Relaxed point defects in Zr8N7 (C2/m)

Each is one defect in a periodic cell, named by the atoms that it adds and removes. Nearby atoms may have rearranged, and its site needn't be the most stable one. Unless it was free, the lattice is the bulk crystal's, which may come from another functional.

Cu in place of one Zr atom (CuN42Zr47), relaxed in r2SCAN:
90
Lattice="-3.7812 0 10.5775 1.9348 9.7423 -21.1541 1.9348 -9.7423 -21.1541" pbc="T T T"
N 1.987 0 -37.016
Zr 2.935 -1.587 -35.652
Zr 2.934 1.575 -35.662
Zr 1.955 0.026 -32.996
Zr 1.044 -1.533 -30.358
N 1.975 -3.245 -29.079
N 1.98 -0.046 -29.026
N 2.009 3.275 -29.044
Zr 0.108 0.027 -27.804
N 1.013 4.852 -26.456
N 1.02 -4.876 -26.433
N 1.017 -1.625 -26.438
N 1.018 1.62 -26.447
Zr 1.905 -6.499 -25.056
Zr 1.953 -3.255 -25.101
Zr 1.909 -0.009 -25.08
Zr 1.956 3.245 -25.13
Zr 1.912 6.489 -25.072
N 0.086 -3.25 -23.78
N 0.054 0.003 -23.79
N 0.092 3.237 -23.801
Zr 0.984 -4.835 -22.502
Zr 0.989 -1.654 -22.505
Zr 1.023 1.66 -22.535
Zr 0.997 4.82 -22.502
N -0.816 1.603 -21.161
N 1.92 9.68 -21.166
N -0.873 -4.874 -21.142
N -0.879 -1.615 -21.14
N -0.874 4.866 -21.146
Zr 0.011 -6.514 -19.765
Zr 0.057 -3.241 -19.816
Zr -0.041 0.027 -19.77
Zr 0.018 3.209 -19.822
Zr 0.019 6.493 -19.781
N 0.969 -8.142 -18.47
N 0.999 -4.867 -18.513
N 0.989 -1.641 -18.506
N 0.983 1.631 -18.51
N 0.986 4.852 -18.514
N 1.006 8.142 -18.512
Zr -0.928 1.648 -17.252
Zr -0.901 -4.848 -17.215
Zr -0.878 -1.699 -17.19
Zr -0.871 4.875 -17.186
N 0.049 3.243 -15.867
N 0.061 -3.278 -15.847
Zr 1.006 -4.848 -14.509
Zr 1.001 -1.667 -14.501
Zr 0.997 1.658 -14.508
Zr 0.998 4.838 -14.502
N -0.894 -8.133 -13.207
N -0.893 -4.873 -13.21
N -0.897 -1.643 -13.213
N -0.882 1.628 -13.226
N -0.892 4.851 -13.208
N -0.895 8.135 -13.202
Zr 0.099 -6.514 -11.931
Zr 0.032 -3.261 -11.901
Zr 0.091 -0.013 -11.93
Zr 0.044 3.247 -11.9
Zr 0.08 6.5 -11.936
N -1.841 -3.248 -10.566
N -1.841 3.241 -10.57
Cu -1.242 -7.56 -9.724
Zr -0.874 -4.844 -9.201
Zr -0.894 -1.657 -9.208
Zr -0.9 1.654 -9.215
Zr -0.894 4.836 -9.212
N 0.022 -3.244 -7.931
N 0.046 0.002 -7.929
N 0.004 3.24 -7.932
Zr -1.788 -6.538 -6.709
Zr -1.816 -0.008 -6.653
Zr -1.794 6.508 -6.651
Zr -1.841 -3.266 -6.612
Zr -1.87 3.249 -6.619
N -0.92 -1.626 -5.287
N -0.932 1.618 -5.273
Zr 0.019 -0.01 -3.943
N -1.882 -3.274 -2.647
N -1.858 -0.008 -2.641
N -1.876 3.238 -2.638
Zr -0.96 -1.615 -1.379
Zr -0.94 1.558 -1.347
N -2.8 -1.629 0.006
N -2.806 1.622 0.008
Zr -1.822 0.026 1.338
Zr -2.824 -1.58 3.937
Zr -2.878 1.584 3.961

Cu in place of one N atom (CuN41Zr48), relaxed in r2SCAN:
90
Lattice="-3.7812 0 10.5775 1.9348 9.7423 -21.1541 1.9348 -9.7423 -21.1541" pbc="T T T"
Zr 2.918 -1.586 -35.651
Zr 2.918 1.586 -35.651
Zr 1.96 0 -33.022
Zr 0.954 -1.703 -30.473
Zr 0.954 1.703 -30.473
N 1.97 -3.283 -29.08
Cu 1.974 0 -29.067
N 1.97 3.283 -29.08
Zr -0.026 0 -27.689
N 1.018 -4.865 -26.441
N 0.998 -1.651 -26.411
N 0.998 1.651 -26.411
N 1.018 4.865 -26.441
Zr 1.898 -6.487 -25.062
Zr 1.952 -3.245 -25.111
Zr 1.911 0 -25.113
Zr 1.952 3.245 -25.111
Zr 1.898 6.487 -25.062
N 0.084 -3.244 -23.786
N 0.064 0 -23.81
N 0.084 3.244 -23.786
Zr 0.985 -4.827 -22.503
Zr 1.004 -1.655 -22.522
Zr 1.004 1.655 -22.522
Zr 0.985 4.827 -22.503
N -0.867 -1.629 -21.173
N -0.867 1.629 -21.173
Zr 0.143 0 -19.877
Zr 0.001 -6.48 -19.799
Zr 0.037 -3.222 -19.829
Zr 0.037 3.222 -19.829
Zr 0.001 6.48 -19.799
N 0.965 -8.114 -18.513
N 0.986 -4.851 -18.506
N 1.018 -1.652 -18.514
N 1.018 1.652 -18.514
N 0.986 4.851 -18.506
N 0.965 8.114 -18.513
Zr -0.899 -4.868 -17.218
Zr -0.899 4.868 -17.218
Zr -0.859 -1.773 -17.143
Zr -0.859 1.773 -17.143
N 0.071 -3.305 -15.842
N 0.071 3.305 -15.842
Zr 1 -4.848 -14.503
Zr 0.999 -1.666 -14.5
Zr 0.999 1.666 -14.5
Zr 1 4.848 -14.503
N -0.905 -8.134 -13.228
N -0.905 -4.86 -13.219
N -0.895 -1.632 -13.218
N -0.895 1.632 -13.218
N -0.905 4.86 -13.219
N -0.905 8.134 -13.228
Zr 0.088 0 -11.951
Zr 0.072 -6.491 -11.948
Zr 0.039 -3.258 -11.913
Zr 0.039 3.258 -11.913
Zr 0.072 6.491 -11.948
N -1.84 -3.246 -10.584
N 0.96 -1.624 -10.589
N 0.96 1.624 -10.589
N -1.84 3.246 -10.584
Zr -0.905 -4.829 -9.229
Zr -0.876 -1.669 -9.231
Zr -0.876 1.669 -9.231
Zr -0.905 4.829 -9.229
N 0.008 -3.245 -7.934
N 0.026 0 -7.929
N 0.008 3.245 -7.934
Zr -1.802 -6.52 -6.66
Zr -1.837 0 -6.664
Zr -1.802 6.52 -6.66
Zr -1.853 -3.261 -6.613
Zr -1.853 3.261 -6.613
N -0.929 -1.626 -5.284
N -0.929 1.626 -5.284
Zr 0.003 0 -3.955
N -1.88 -3.262 -2.647
N -1.862 0 -2.64
N -1.88 3.262 -2.647
Zr -0.954 -1.6 -1.368
Zr -0.954 1.6 -1.368
N -2.813 -4.868 -0.006
N -0.022 0 -0.018
N -2.813 4.868 -0.006
Zr -1.852 0 1.333
Zr -2.856 -1.586 3.939
Zr -2.856 1.586 3.939
N -1.936 0 5.319
